Relaxed structures from a DFT study of these cases:
- Ta (Im-3m)
- pseudomorphic Ta on bare TiN(111), ending in Ti

They can include metastable forms and reference structures, such as a clean host or a free molecule. Learned potentials proposed many of the starting structures, and made any amorphous part.

Whole layers (N3OTaTi4, net moment 0.3 μB), relaxed in r2SCAN+rVV10 with the first 4 atoms held:
9
Lattice="2.5869 -1.4935 0 0 2.9871 0 0 0 30.2" pbc="T T F"
O 0 0 2
Ti 1.725 0 2.95
N 0.862 1.494 4.169
Ti 0 0 5.389
N 1.725 0.001 6.624
Ti 0.855 1.482 7.857
N 2.585 1.491 9.056
Ti 1.746 0.037 10.246
Ta 0.557 0.965 12.598

Whole layers (N3OTaTi4, net moment 0.3 μB), relaxed in r2SCAN+rVV10 with the first 4 atoms held:
9
Lattice="2.5869 -1.4935 0 0 2.9871 0 0 0 30.2" pbc="T T F"
O 0 0 2
Ti 1.725 0 2.95
N 0.862 1.494 4.169
Ti 0 0 5.389
N 1.725 0 6.619
Ti 0.862 1.494 7.836
N 0 0 9.067
Ti 1.725 0 10.239
Ta 0.862 1.493 12.607

Whole layers (N3OTaTi4, net moment 1.2 μB), relaxed in r2SCAN+rVV10 with the first 4 atoms held:
9
Lattice="2.5869 -1.4935 0 0 2.9871 0 0 0 30.2" pbc="T T F"
O 0 0 2
Ti 1.725 0 2.95
N 0.862 1.494 4.169
Ti 0 0 5.389
N 1.725 0 6.626
Ti 0.862 1.494 7.86
N 0 0 9.08
Ti 1.725 0 10.21
Ta 1.725 0 12.867

Whole layers (N3OTaTi4, net moment 0.3 μB), relaxed in r2SCAN+rVV10 with the first 4 atoms held:
9
Lattice="2.5869 -1.4935 0 0 2.9871 0 0 0 30.2" pbc="T T F"
O 0 0 2
Ti 1.725 0 2.95
N 0.862 1.494 4.169
Ti 0 0 5.389
N 1.725 -0.001 6.624
Ti 0.856 1.505 7.857
N 2.586 -1.491 9.056
Ti 1.746 -0.037 10.246
Ta 0.555 2.025 12.598

Whole layers (N3OTaTi4), relaxed in PBEsol with the first 4 atoms held:
9
Lattice="2.5869 -1.4935 0 0 2.9871 0 0 0 30.2" pbc="T T F"
O 0 0 2
Ti 1.725 0 2.95
N 0.862 1.494 4.169
Ti 0 0 5.389
N 1.725 0.001 6.611
Ti 0.857 1.484 7.835
N 2.587 1.493 9.031
Ti 1.743 0.032 10.194
Ta 0.527 0.913 12.535

Whole layers (N3OTaTi4), relaxed in rev-vdW-DF2 with the first 4 atoms held:
9
Lattice="2.5869 -1.4935 0 0 2.9871 0 0 0 30.2" pbc="T T F"
O 0 0 2
Ti 1.725 0 2.95
N 0.862 1.494 4.169
Ti 0 0 5.389
N 1.724 0 6.628
Ti 0.855 1.481 7.864
N 2.585 1.492 9.07
Ti 1.743 0.033 10.252
Ta 0.528 0.915 12.606

Whole layers (N3OTaTi4), relaxed in RPBE with the first 4 atoms held:
9
Lattice="2.5869 -1.4935 0 0 2.9871 0 0 0 30.2" pbc="T T F"
O 0 0 2
Ti 1.725 0 2.95
N 0.862 1.494 4.169
Ti 0 0 5.389
N 1.724 -0.001 6.658
Ti 0.855 1.48 7.913
N 2.585 1.491 9.137
Ti 1.743 0.031 10.337
Ta 0.537 0.93 12.736

Whole layers (N3OTa2Ti4, net moment 0.1 μB), relaxed in r2SCAN+rVV10 with the first 4 atoms held:
10
Lattice="2.5869 -1.4935 0 0 2.9871 0 0 0 30.2" pbc="T T F"
O 0 0 2
Ti 1.725 0 2.95
N 0.862 1.494 4.169
Ti 0 0 5.389
N 1.721 0.002 6.624
Ti 0.86 1.495 7.86
N 2.582 1.494 9.069
Ti 1.707 0 10.231
Ta 1.365 1.478 12.653
Ta 0.094 2.228 14.985

Whole layers (N3OTa2Ti4, net moment 0.1 μB), relaxed in r2SCAN+rVV10 with the first 4 atoms held:
10
Lattice="2.5869 -1.4935 0 0 2.9871 0 0 0 30.2" pbc="T T F"
O 0 0 2
Ti 1.725 0 2.95
N 0.862 1.494 4.169
Ti 0 0 5.389
N 1.729 0.002 6.624
Ti 0.865 1.495 7.86
N 0.004 0.004 9.068
Ti 1.735 0.016 10.231
Ta 0.599 1.061 12.653
Ta 1.885 1.787 14.985

Whole layers (N3OTa2Ti4), relaxed in r2SCAN+rVV10 with the first 4 atoms held:
10
Lattice="2.5869 -1.4935 0 0 2.9871 0 0 0 30.2" pbc="T T F"
O 0 0 2
Ti 1.725 0 2.95
N 0.862 1.494 4.169
Ti 0 0 5.389
N 1.727 0.005 6.624
Ti 0.865 1.497 7.858
N 0.001 0.002 9.069
Ti 1.733 0.014 10.232
Ta 0.592 1.024 12.65
Ta 1.9 0.303 14.953

Whole layers (N3OTa2Ti4), relaxed in r2SCAN+rVV10 with the first 4 atoms held:
10
Lattice="2.5869 -1.4935 0 0 2.9871 0 0 0 30.2" pbc="T T F"
O 0 0 2
Ti 1.725 0 2.95
N 0.862 1.494 4.169
Ti 0 0 5.389
N 1.719 0 6.624
Ti 0.859 1.494 7.857
N 2.585 1.494 9.068
Ti 1.708 0 10.231
Ta 1.413 1.493 12.651
Ta 1.384 0 14.954

Whole layers (N3OTa2Ti4, net moment 0.1 μB), relaxed in r2SCAN+rVV10 with the first 4 atoms held:
10
Lattice="2.5869 -1.4935 0 0 2.9871 0 0 0 30.2" pbc="T T F"
O 0 0 2
Ti 1.725 0 2.95
N 0.862 1.494 4.169
Ti 0 0 5.389
N 1.721 -0.002 6.624
Ti 0.86 1.492 7.86
N 2.582 1.493 9.068
Ti 1.706 0 10.231
Ta 1.364 1.51 12.652
Ta 0.093 0.76 14.983

Whole layers (N3OTa2Ti4), relaxed in r2SCAN+rVV10 with the first 4 atoms held:
10
Lattice="2.5869 -1.4935 0 0 2.9871 0 0 0 30.2" pbc="T T F"
O 0 0 2
Ti 1.725 0 2.95
N 0.862 1.494 4.169
Ti 0 0 5.389
N 1.723 -0.003 6.62
Ti 0.864 1.496 7.863
N 2.585 1.491 9.061
Ti 1.72 -0.009 10.225
Ta 2.383 1.141 12.646
Ta 0.415 0.719 15.023

Whole layers (N3OTa2Ti4, net moment 0.2 μB), relaxed in r2SCAN+rVV10 with the first 4 atoms held:
10
Lattice="2.5869 -1.4935 0 0 2.9871 0 0 0 30.2" pbc="T T F"
O 0 0 2
Ti 1.725 0 2.95
N 0.862 1.494 4.169
Ti 0 0 5.389
N 1.725 -0.001 6.62
Ti 0.863 1.493 7.845
N 0.002 2.984 9.065
Ti 1.722 0.004 10.235
Ta 0.927 1.381 12.623
Ta 0.245 2.562 15.006

Whole layers (N3OTa2Ti4, net moment 0.2 μB), relaxed in r2SCAN+rVV10 with the first 4 atoms held:
10
Lattice="2.5869 -1.4935 0 0 2.9871 0 0 0 30.2" pbc="T T F"
O 0 0 2
Ti 1.725 0 2.95
N 0.862 1.494 4.169
Ti 0 0 5.389
N 1.726 -0.002 6.622
Ti 0.864 1.49 7.845
N 0 2.986 9.069
Ti 1.722 0.004 10.231
Ta 0.9 1.428 12.655
Ta 2.206 -0.834 14.983

Whole layers (N3OTa2Ti4), relaxed in PBEsol with the first 4 atoms held:
10
Lattice="2.5869 -1.4935 0 0 2.9871 0 0 0 30.2" pbc="T T F"
O 0 0 2
Ti 1.725 0 2.95
N 0.862 1.494 4.169
Ti 0 0 5.389
N 1.728 0.002 6.61
Ti 0.864 1.495 7.836
N 0.003 0.004 9.045
Ti 1.732 0.012 10.177
Ta 0.574 1.029 12.591
Ta 1.857 1.76 14.894

Whole layers (N3OTa2Ti4), relaxed in rev-vdW-DF2 with the first 4 atoms held:
10
Lattice="2.5869 -1.4935 0 0 2.9871 0 0 0 30.2" pbc="T T F"
O 0 0 2
Ti 1.725 0 2.95
N 0.862 1.494 4.169
Ti 0 0 5.389
N 1.728 0.002 6.628
Ti 0.864 1.495 7.865
N 0.003 0.004 9.084
Ti 1.733 0.013 10.236
Ta 0.58 1.035 12.663
Ta 1.86 1.764 14.993

Whole layers (N3OTa2Ti4), relaxed in RPBE with the first 4 atoms held:
10
Lattice="2.5869 -1.4935 0 0 2.9871 0 0 0 30.2" pbc="T T F"
O 0 0 2
Ti 1.725 0 2.95
N 0.862 1.494 4.169
Ti 0 0 5.389
N 1.727 0.002 6.658
Ti 0.863 1.494 7.915
N 0.002 0.004 9.151
Ti 1.731 0.014 10.324
Ta 0.593 1.049 12.799
Ta 1.877 1.78 15.18

Whole layers (N3OTa3Ti4), relaxed in r2SCAN+rVV10 with the first 4 atoms held:
11
Lattice="2.5869 -1.4935 0 0 2.9871 0 0 0 30.2" pbc="T T F"
O 0 0 2
Ti 1.725 0 2.95
N 0.862 1.494 4.169
Ti 0 0 5.389
N 1.73 -0.001 6.623
Ti 0.868 1.494 7.858
N 0.005 -0.003 9.068
Ti 1.737 -0.017 10.23
Ta 0.628 1.888 12.647
Ta 1.946 1.194 15.049
Ta 0.665 1.945 17.366

Whole layers (N3OTa3Ti4), relaxed in r2SCAN+rVV10 with the first 4 atoms held:
11
Lattice="2.5869 -1.4935 0 0 2.9871 0 0 0 30.2" pbc="T T F"
O 0 0 2
Ti 1.725 0 2.95
N 0.862 1.494 4.169
Ti 0 0 5.389
N 1.726 0.002 6.625
Ti 0.862 1.49 7.858
N 0 2.986 9.067
Ti 1.733 0.018 10.235
Ta 0.588 1.033 12.643
Ta 1.89 0.343 15.046
Ta 0.591 2.582 17.387

Whole layers (N3OTa3Ti4, net moment 0.2 μB), relaxed in r2SCAN+rVV10 with the first 4 atoms held:
11
Lattice="2.5869 -1.4935 0 0 2.9871 0 0 0 30.2" pbc="T T F"
O 0 0 2
Ti 1.725 0 2.95
N 0.862 1.494 4.169
Ti 0 0 5.389
N 1.726 0.003 6.622
Ti 0.861 1.492 7.852
N 0 2.987 9.067
Ti 1.734 0.016 10.229
Ta 0.632 1.094 12.644
Ta 1.951 0.393 15.028
Ta 0.661 1.145 17.341

Whole layers (N3OTa3Ti4), relaxed in r2SCAN+rVV10 with the first 4 atoms held:
11
Lattice="2.5869 -1.4935 0 0 2.9871 0 0 0 30.2" pbc="T T F"
O 0 0 2
Ti 1.725 0 2.95
N 0.862 1.494 4.169
Ti 0 0 5.389
N 1.729 0.001 6.623
Ti 0.866 1.493 7.858
N 0.004 0.003 9.069
Ti 1.735 0.016 10.23
Ta 0.63 1.107 12.647
Ta 1.948 1.8 15.049
Ta 0.667 1.05 17.366

Whole layers (N3OTa3Ti4), relaxed in r2SCAN+rVV10 with the first 4 atoms held:
11
Lattice="2.5869 -1.4935 0 0 2.9871 0 0 0 30.2" pbc="T T F"
O 0 0 2
Ti 1.725 0 2.95
N 0.862 1.494 4.169
Ti 0 0 5.389
N 1.72 -0.002 6.624
Ti 0.858 1.492 7.863
N 2.579 1.493 9.07
Ti 1.704 -0.002 10.23
Ta 1.379 1.491 12.654
Ta 0.109 0.698 15.073
Ta 1.4 -0.048 17.411

Whole layers (N3OTa3Ti4), relaxed in r2SCAN+rVV10 with the first 4 atoms held:
11
Lattice="2.5869 -1.4935 0 0 2.9871 0 0 0 30.2" pbc="T T F"
O 0 0 2
Ti 1.725 0 2.95
N 0.862 1.494 4.169
Ti 0 0 5.389
N 1.72 0.002 6.623
Ti 0.858 1.495 7.863
N 2.58 1.493 9.07
Ti 1.704 0.002 10.23
Ta 1.384 1.494 12.654
Ta 0.113 2.288 15.075
Ta 1.405 0.047 17.412

Whole layers (N3OTa3Ti4), relaxed in r2SCAN+rVV10 with the first 4 atoms held:
11
Lattice="2.5869 -1.4935 0 0 2.9871 0 0 0 30.2" pbc="T T F"
O 0 0 2
Ti 1.725 0 2.95
N 0.862 1.494 4.169
Ti 0 0 5.389
N 1.728 -0.003 6.623
Ti 0.865 1.491 7.863
N 0.003 2.981 9.07
Ti 1.736 -0.017 10.23
Ta 0.603 1.941 12.654
Ta 1.926 1.236 15.074
Ta 1.926 -0.26 17.412

Whole layers (N3OTa3Ti4), relaxed in r2SCAN+rVV10 with the first 4 atoms held:
11
Lattice="2.5869 -1.4935 0 0 2.9871 0 0 0 30.2" pbc="T T F"
O 0 0 2
Ti 1.725 0 2.95
N 0.862 1.494 4.169
Ti 0 0 5.389
N 1.725 0.005 6.624
Ti 0.863 1.497 7.864
N 0.003 0.006 9.07
Ti 1.733 0.019 10.23
Ta 0.602 1.045 12.654
Ta 0.549 2.543 15.074
Ta 1.844 0.304 17.412

Whole layers (N3OTa3Ti4), relaxed in r2SCAN+rVV10 with the first 4 atoms held:
11
Lattice="2.5869 -1.4935 0 0 2.9871 0 0 0 30.2" pbc="T T F"
O 0 0 2
Ti 1.725 0 2.95
N 0.862 1.494 4.169
Ti 0 0 5.389
N 1.721 0.004 6.623
Ti 0.86 1.499 7.858
N 2.581 1.496 9.068
Ti 1.704 0.002 10.23
Ta 1.318 1.486 12.647
Ta 0.059 2.28 15.049
Ta 1.349 1.545 17.366

Whole layers (N3OTa3Ti4), relaxed in r2SCAN+rVV10 with the first 4 atoms held:
11
Lattice="2.5869 -1.4935 0 0 2.9871 0 0 0 30.2" pbc="T T F"
O 0 0 2
Ti 1.725 0 2.95
N 0.862 1.494 4.169
Ti 0 0 5.389
N 1.723 -0.004 6.622
Ti 0.859 1.49 7.858
N 0.001 2.982 9.068
Ti 1.734 -0.018 10.23
Ta 0.635 1.908 12.646
Ta 0.581 0.421 15.048
Ta 0.572 1.906 17.364

Whole layers (N3OTa3Ti4), relaxed in r2SCAN+rVV10 with the first 4 atoms held:
11
Lattice="2.5869 -1.4935 0 0 2.9871 0 0 0 30.2" pbc="T T F"
O 0 0 2
Ti 1.725 0 2.95
N 0.862 1.494 4.169
Ti 0 0 5.389
N 1.721 -0.004 6.623
Ti 0.86 1.489 7.858
N 2.581 1.491 9.069
Ti 1.704 -0.002 10.231
Ta 1.322 1.503 12.648
Ta 0.063 0.71 15.049
Ta 1.353 1.445 17.366

Whole layers (N3OTa3Ti4), relaxed in r2SCAN+rVV10 with the first 4 atoms held:
11
Lattice="2.5869 -1.4935 0 0 2.9871 0 0 0 30.2" pbc="T T F"
O 0 0 2
Ti 1.725 0 2.95
N 0.862 1.494 4.169
Ti 0 0 5.389
N 1.725 -0.005 6.624
Ti 0.863 1.489 7.863
N 0.003 2.981 9.07
Ti 1.733 -0.02 10.23
Ta 0.6 1.942 12.655
Ta 0.548 0.445 15.075
Ta 1.844 -0.303 17.413

Whole layers (N3OTa3Ti4), relaxed in PBEsol with the first 4 atoms held:
11
Lattice="2.5869 -1.4935 0 0 2.9871 0 0 0 30.2" pbc="T T F"
O 0 0 2
Ti 1.725 0 2.95
N 0.862 1.494 4.169
Ti 0 0 5.389
N 1.729 0 6.609
Ti 0.866 1.493 7.834
N 0.004 0.003 9.044
Ti 1.734 0.013 10.178
Ta 0.592 1.06 12.589
Ta 1.9 1.768 14.966
Ta 0.617 1.023 17.253

Whole layers (N3OTa3Ti4), relaxed in rev-vdW-DF2 with the first 4 atoms held:
11
Lattice="2.5869 -1.4935 0 0 2.9871 0 0 0 30.2" pbc="T T F"
O 0 0 2
Ti 1.725 0 2.95
N 0.862 1.494 4.169
Ti 0 0 5.389
N 1.729 0 6.627
Ti 0.866 1.492 7.864
N 0.005 0.003 9.083
Ti 1.736 0.014 10.237
Ta 0.601 1.069 12.66
Ta 1.91 1.777 15.064
Ta 0.628 1.032 17.38

Whole layers (N3OTa3Ti4), relaxed in RPBE with the first 4 atoms held:
11
Lattice="2.5869 -1.4935 0 0 2.9871 0 0 0 30.2" pbc="T T F"
O 0 0 2
Ti 1.725 0 2.95
N 0.862 1.494 4.169
Ti 0 0 5.389
N 1.729 0 6.657
Ti 0.866 1.492 7.913
N 0.004 0.002 9.151
Ti 1.734 0.013 10.324
Ta 0.618 1.086 12.796
Ta 1.93 1.791 15.254
Ta 0.646 1.044 17.623
